Relaxed structures from a DFT study of a stack of amorphous Al2O3 on amorphous Si3N4

They can include metastable forms and reference structures, such as a clean host or a free molecule. Learned potentials proposed many of the starting structures, and made any amorphous part.

A periodic cell (Al52N72O78Si54), relaxed in r2SCAN:
256
Lattice="11 0 0 0 11 0 0 0 22.616" pbc="T T T"
Si 0.874 6.193 0.146
Si 5.836 1.129 0.218
N 6.614 2.67 0.214
O 0.104 4.735 0.223
N 4.523 4.833 0.264
N 10.732 1.918 0.408
N 0.122 10.227 0.436
O 0.009 7.517 0.504
Si 10.132 8.884 0.708
Al 2.001 9.887 0.747
N 2.281 3.218 0.777
Si 5.993 4.184 0.755
Al 8.798 2.356 0.951
O 8.605 0.552 1.091
Si 3.172 1.738 1.065
N 2.196 6.028 1.179
N 1.973 0.606 1.322
Si 3.144 4.609 1.275
Si 3.303 7.311 1.413
N 6.89 9.124 1.378
Si 0.306 0.649 1.509
N 8.771 6.03 1.655
N 6.072 0.57 1.802
N 2.481 8.676 2.021
Si 7.5 10.692 1.977
N 6.426 4.649 2.336
N 9.495 8.989 2.255
N 4.69 6.987 2.392
N 4.043 1.876 2.54
Si 5.855 8.335 2.527
Si 8.657 7.481 2.616
N 8.833 3.154 2.672
Si 8.143 4.733 2.656
Si 4.892 0.397 3.042
N 3.669 4.481 2.969
N 10.923 0.316 3.143
N 4.83 9.576 3.134
Si 5.092 5.446 3.168
N 7.095 7.47 3.347
Si 3.183 9.286 3.462
Si 9.698 10.127 3.584
N 8.09 10.779 3.628
Si 3.37 2.935 3.714
N 2.847 10.951 3.895
N 1.685 2.505 3.969
N 9.513 7.211 4.028
Si 1.331 0.838 4.056
N 0.378 4.929 4.118
Si 8.86 3.101 4.43
N 8.425 4.972 4.438
N 5.611 0.724 4.544
Si 10.163 5.819 4.681
Si 7.224 6.424 4.712
N 5.688 5.631 4.788
Si 7.216 0.436 4.965
Si 0.712 3.569 4.974
N 2.738 8.797 5.115
N 10.04 9.504 5.159
N 7.679 2.195 5.285
N 4.024 2.796 5.345
N 10.235 2.795 5.488
Si 9.344 7.966 5.568
Si 2.721 10.498 5.593
N 1.167 0.248 5.687
Si 4.897 1.396 5.897
N 7.642 7.468 5.99
N 10.259 6.677 6.209
N 7.204 10.309 6.335
Si 5.192 5.53 6.419
Si 10.878 10.421 6.357
N 1.493 3.725 6.516
Si 2.943 7.831 6.48
N 3.819 0.283 6.618
Si 3.165 3.444 6.692
N 4.628 7.245 6.707
Si 7.182 2.915 6.801
N 9.734 0.508 7.043
N 3.779 4.96 7.056
Si 7.187 8.664 7.079
N 6.051 1.652 7.185
Si 10.036 2.17 7.167
N 1.839 6.733 7.244
N 6.281 4.391 7.259
Si 8.357 10.696 7.542
Si 0.158 6.5 7.578
N 0.445 9.428 7.627
N 8.778 9.004 7.685
N 8.626 2.893 7.817
N 3.187 8.982 7.836
N 3.492 2.528 8.125
Si 0.873 3.921 8.143
Si 3.528 0.834 8.217
Si 4.557 7.998 8.233
Si 2.927 5.836 8.254
N 0.252 2.374 8.476
N 10.688 5.067 8.48
N 6.182 8.427 8.557
Si 10.156 8.863 8.623
Si 1.826 9.649 8.633
N 2.05 0.318 8.823
Si 6.266 1.129 8.828
N 7.615 0.059 9.05
Si 6.042 4.078 9.039
N 10.666 7.366 8.974
N 2.145 4.594 9.081
N 4.771 0.489 9.374
N 3.822 6.884 9.39
Si 8.299 3.262 9.478
N 6.709 2.565 9.579
Si 3.264 3.427 9.598
N 7.511 4.833 9.581
Si 1.185 1.532 9.682
N 4.669 4.31 10.009
Si 10.586 6.035 9.96
N 9.92 9.795 9.981
Si 6.195 8.449 10.294
N 1.608 9.146 10.27
Si 8.389 10.342 10.435
N 2.34 2.445 10.634
Al 3.072 8.121 10.702
N 9.359 3.09 10.821
Si 7.667 5.757 10.906
O 9.223 6.19 10.944
O 6.295 6.759 10.853
N 4.704 9.113 10.853
Si 4.589 10.859 10.943
N 0.278 0.836 10.982
Si 0.305 10.046 10.963
Al 4.57 5.808 11.051
O 0.729 5.932 11.07
N 7.48 9.058 11.201
Si 9.848 1.614 11.564
N 8.655 0.453 11.668
O 3.261 0.104 11.943
O 3.438 6.911 11.956
N 5.681 0.454 12.119
Al 2.65 1.762 12.316
Al 9.23 4.027 12.423
O 7.66 4.988 12.444
O 10.996 9.588 12.438
O 4.967 5.168 12.803
Al 0.944 5.816 12.772
Al 7.356 0.321 12.886
Al 7.298 8.474 12.979
O 3.985 2.779 13.076
O 9.832 2.345 13.187
O 10.56 4.737 13.269
Al 5.353 1.779 13.427
O 1.984 4.452 13.352
Al 4.723 10.263 13.387
Al 4.294 7.28 13.488
O 6.155 7.254 13.485
O 1.432 1.712 13.713
O 1.153 7.208 13.714
Al 9.935 9.728 13.724
Al 6.488 5.5 13.82
O 8.876 8.273 13.804
O 7.089 1.798 13.92
Al 0.617 3.371 13.91
Al 3.678 4.411 13.934
O 3.92 8.885 13.937
O 6.613 9.864 13.889
O 8.743 10.918 14.249
O 4.483 0.613 14.482
Al 8.804 1.722 14.84
O 3.815 6.175 14.78
O 0.272 9.868 14.905
Al 0.886 8.207 15.028
Al 0.997 0.542 15.05
O 7.865 5.973 15.081
O 5.957 4.285 15.155
Al 8.818 7.424 15.401
O 8.75 3.429 15.495
Al 7.466 10.269 15.554
O 10.501 1.265 15.709
O 0.55 3.575 15.686
O 3.389 3.681 15.654
O 10.529 7.398 15.959
O 2.337 0.136 16.108
Al 4.256 0.268 16.199
Al 7.469 4.575 16.185
Al 3.102 6.768 16.243
O 2.198 8.286 16.206
O 8.103 8.776 16.328
O 8.165 0.873 16.43
O 6.027 10.699 16.438
Al 4.948 3.468 16.505
O 1.754 5.684 16.59
Al 10.069 3.577 16.657
Al 1.975 3.931 16.683
O 4.875 1.768 16.9
Al 0.17 6.295 17.188
Al 6.616 1.314 17.294
O 9.782 5.192 17.348
Al 2.329 9.726 17.27
Al 9.912 0.807 17.355
O 6.816 3.198 17.36
O 6.805 5.679 17.559
O 4.158 6.824 17.646
O 3.981 10.117 17.593
O 9.595 2.488 17.973
O 4.542 4.166 18.095
O 9.568 10.186 18.051
Al 5.854 6.977 18.22
Al 8.208 8.957 18.216
O 1.496 3.421 18.307
O 6.362 8.613 18.295
O 0.486 0.8 18.35
O 1.346 9.268 18.611
Al 5.416 10.104 18.631
O 6.704 0.389 18.84
Al 6.303 4.34 18.752
O 0.821 6.439 18.804
O 8.97 7.44 18.808
Al 3.668 6.206 19.283
Al 10.978 10.283 19.282
Al 1.472 1.909 19.411
Al 9.178 5.763 19.362
Al 9.214 3.146 19.538
O 7.912 4.462 19.602
O 3.261 1.781 19.684
Al 4.013 3.36 19.653
O 10.343 4.472 19.769
O 5.385 6.136 19.82
Al 1.099 4.808 19.919
Al 1.279 7.818 19.864
O 2.944 4.785 19.984
O 3.096 7.707 19.989
O 8.005 9.444 20.07
O 5.697 3.413 20.189
O 4.521 10.162 20.161
Al 7.894 0.284 20.297
O 9.788 0.257 20.445
O 8.111 2.078 20.367
O 10.86 8.775 20.404
Al 9.208 8.175 20.596
O 1.398 0.519 20.695
O 1.035 3.133 20.91
Al 3.321 0.34 20.953
O 9.083 6.445 21.076
Al 7.217 3.402 21.218
O 1.139 6.314 21.155
Al 4.103 8.697 21.169
O 5.918 8.084 21.448
Al 10.931 0.51 21.697
O 6.747 0.053 21.787
Al 5.333 6.329 21.847
O 2.864 9.754 21.876
O 6.84 5.256 22.207
Al 7.054 9.23 22.174
O 8.793 3.727 22.266
O 8.864 8.775 22.275
N 4.188 1.2 22.394
Al 8.722 5.48 22.516
O 3.926 7.447 22.492
Si 0.784 3.248 22.568

A periodic cell (Al52N72O78Si54), relaxed in HSE06:
256
Lattice="11 0 0 0 11 0 0 0 22.616" pbc="T T T"
Si 0.875 6.192 0.144
Si 5.839 1.136 0.228
N 6.612 2.679 0.218
O 0.111 4.734 0.228
N 4.527 4.846 0.271
N 10.734 1.922 0.411
N 0.125 10.229 0.441
O 0.012 7.518 0.503
Si 10.136 8.883 0.714
N 2.288 3.221 0.78
Si 5.997 4.197 0.757
Al 2.006 9.896 0.753
Al 8.796 2.366 0.962
O 8.609 0.562 1.106
Si 3.172 1.741 1.071
N 2.197 6.029 1.177
N 1.968 0.614 1.329
Si 3.15 4.613 1.28
Si 3.302 7.313 1.41
N 6.904 9.129 1.389
Si 0.3 0.652 1.512
N 8.767 6.04 1.663
N 6.075 0.573 1.807
N 2.482 8.678 2.022
Si 7.504 10.699 1.987
N 6.43 4.661 2.337
N 9.504 8.986 2.264
N 4.688 6.996 2.39
N 4.044 1.875 2.545
Si 5.85 8.344 2.525
Si 8.641 7.493 2.619
N 8.83 3.165 2.68
Si 8.143 4.744 2.663
Si 4.891 0.398 3.045
N 3.677 4.483 2.969
N 10.924 0.316 3.144
N 4.827 9.585 3.123
Si 5.099 5.456 3.166
N 7.08 7.476 3.346
Si 3.185 9.288 3.46
Si 9.699 10.128 3.588
N 8.093 10.781 3.635
Si 3.37 2.936 3.714
N 2.853 10.953 3.895
N 1.684 2.509 3.971
N 9.463 7.208 4.05
Si 1.335 0.839 4.051
N 0.356 4.932 4.128
Si 8.859 3.11 4.436
N 8.422 4.969 4.446
N 5.613 0.722 4.546
Si 10.143 5.822 4.692
Si 7.237 6.435 4.709
N 5.696 5.642 4.787
Si 7.219 0.442 4.972
Si 0.707 3.573 4.974
N 2.754 8.8 5.115
N 10.038 9.502 5.16
N 7.683 2.195 5.291
N 4.024 2.795 5.344
N 10.233 2.8 5.494
Si 9.327 7.977 5.591
Si 2.724 10.497 5.591
N 1.169 0.24 5.677
Si 4.894 1.396 5.895
N 7.63 7.475 5.998
N 10.254 6.686 6.211
N 7.211 10.312 6.339
Si 5.198 5.528 6.414
Si 10.881 10.418 6.352
N 1.496 3.729 6.511
Si 2.95 7.834 6.481
N 3.817 0.285 6.617
Si 3.165 3.442 6.69
N 4.626 7.237 6.716
Si 7.181 2.907 6.807
N 9.746 0.509 7.045
N 3.785 4.956 7.05
Si 7.185 8.673 7.084
N 6.05 1.644 7.179
Si 10.039 2.173 7.166
N 1.845 6.734 7.236
N 6.282 4.384 7.256
Si 8.37 10.697 7.54
Si 0.166 6.506 7.574
N 0.452 9.423 7.619
N 8.79 9 7.667
N 8.624 2.883 7.819
N 3.192 8.983 7.835
N 3.493 2.526 8.122
Si 0.879 3.925 8.135
Si 3.529 0.834 8.216
Si 2.936 5.838 8.242
Si 4.559 7.999 8.236
N 0.256 2.381 8.471
N 10.695 5.072 8.472
N 6.184 8.431 8.557
Si 10.166 8.861 8.616
Si 1.829 9.651 8.629
N 2.049 0.32 8.817
Si 6.266 1.117 8.818
N 7.617 0.049 9.044
Si 6.037 4.068 9.028
N 10.675 7.365 8.973
N 2.149 4.598 9.072
N 4.772 0.484 9.37
N 3.825 6.885 9.387
Si 8.29 3.251 9.477
N 6.702 2.556 9.566
Si 3.263 3.428 9.59
N 7.502 4.817 9.582
Si 1.188 1.536 9.676
N 4.667 4.31 10.001
Si 10.587 6.03 9.953
N 9.92 9.795 9.969
Si 6.195 8.444 10.292
N 1.609 9.149 10.263
Si 8.388 10.333 10.43
N 2.341 2.448 10.628
Al 3.074 8.122 10.695
N 9.348 3.076 10.817
O 6.301 6.754 10.843
N 4.705 9.109 10.844
Si 7.666 5.744 10.903
O 9.219 6.175 10.927
Si 4.587 10.854 10.939
N 0.277 0.838 10.973
Al 4.57 5.811 11.034
Si 0.304 10.049 10.952
O 0.719 5.917 11.07
N 7.479 9.054 11.198
Si 9.843 1.605 11.562
N 8.658 0.436 11.668
O 3.263 0.111 11.928
O 3.438 6.906 11.942
N 5.682 0.435 12.119
Al 2.654 1.762 12.309
Al 9.233 4.015 12.414
O 7.666 4.983 12.441
O 10.99 9.587 12.423
O 4.963 5.18 12.806
Al 0.943 5.804 12.769
Al 7.358 0.31 12.886
Al 7.305 8.469 12.976
O 3.991 2.77 13.087
O 9.82 2.333 13.177
O 10.568 4.712 13.26
Al 5.348 1.753 13.43
O 1.99 4.447 13.354
Al 4.743 10.239 13.384
O 6.169 7.245 13.476
Al 4.306 7.253 13.472
O 1.432 1.708 13.709
O 1.134 7.193 13.716
Al 9.937 9.727 13.713
Al 6.494 5.497 13.82
O 8.879 8.273 13.807
O 7.082 1.779 13.921
Al 0.629 3.365 13.914
Al 3.683 4.409 13.94
O 3.936 8.86 13.91
O 6.621 9.854 13.891
O 8.745 10.912 14.25
O 4.481 0.583 14.478
Al 8.801 1.715 14.837
O 3.817 6.172 14.782
O 0.278 9.863 14.888
Al 0.997 0.536 15.048
Al 0.883 8.199 15.025
O 7.865 5.975 15.087
O 5.961 4.288 15.155
Al 8.818 7.427 15.405
O 8.748 3.424 15.49
Al 7.472 10.267 15.555
O 10.502 1.259 15.708
O 0.555 3.568 15.689
O 3.391 3.688 15.663
O 10.527 7.398 15.963
O 2.335 0.129 16.106
Al 4.259 0.261 16.197
Al 7.47 4.576 16.187
Al 3.101 6.764 16.243
O 2.198 8.283 16.199
O 8.104 8.775 16.334
O 8.165 0.87 16.426
O 6.032 10.692 16.441
Al 4.954 3.468 16.505
Al 10.068 3.573 16.647
O 1.75 5.685 16.593
Al 1.975 3.934 16.69
O 4.885 1.764 16.878
Al 0.164 6.29 17.187
Al 6.617 1.306 17.288
O 9.781 5.186 17.335
Al 2.328 9.722 17.266
Al 9.912 0.81 17.356
O 6.819 3.194 17.356
O 6.794 5.674 17.566
O 3.98 10.116 17.588
O 4.148 6.82 17.654
O 9.592 2.49 17.966
O 4.55 4.154 18.097
O 9.558 10.194 18.058
Al 5.844 6.971 18.232
Al 8.202 8.959 18.224
O 1.498 3.421 18.311
O 6.358 8.607 18.301
O 0.479 0.807 18.361
O 1.333 9.271 18.6
Al 5.415 10.103 18.631
Al 6.306 4.327 18.746
O 6.705 0.386 18.837
O 0.811 6.439 18.804
O 8.963 7.441 18.82
Al 3.656 6.224 19.297
Al 10.97 10.288 19.282
Al 1.473 1.914 19.42
Al 9.176 5.769 19.38
Al 9.205 3.153 19.524
O 7.911 4.466 19.603
O 3.261 1.795 19.699
Al 4.013 3.373 19.657
O 10.338 4.473 19.765
O 5.366 6.16 19.836
Al 1.094 4.808 19.919
Al 1.266 7.821 19.855
O 2.939 4.794 19.975
O 3.078 7.724 19.994
O 8.001 9.447 20.078
O 5.697 3.427 20.194
O 4.515 10.166 20.158
Al 7.897 0.288 20.299
O 8.113 2.084 20.363
O 10.857 8.781 20.4
O 9.789 0.258 20.454
Al 9.207 8.181 20.602
O 1.402 0.526 20.7
O 1.034 3.141 20.915
Al 3.325 0.349 20.963
O 9.078 6.45 21.085
Al 7.219 3.405 21.223
O 1.132 6.311 21.152
Al 4.1 8.706 21.173
O 5.911 8.099 21.47
Al 10.936 0.512 21.701
O 6.751 0.061 21.795
Al 5.327 6.34 21.854
O 2.875 9.77 21.888
O 6.836 5.266 22.213
Al 7.058 9.241 22.184
O 8.786 3.735 22.279
O 8.868 8.779 22.281
N 4.191 1.204 22.404
Al 8.711 5.487 22.526
O 3.917 7.451 22.489
Si 0.79 3.25 22.572
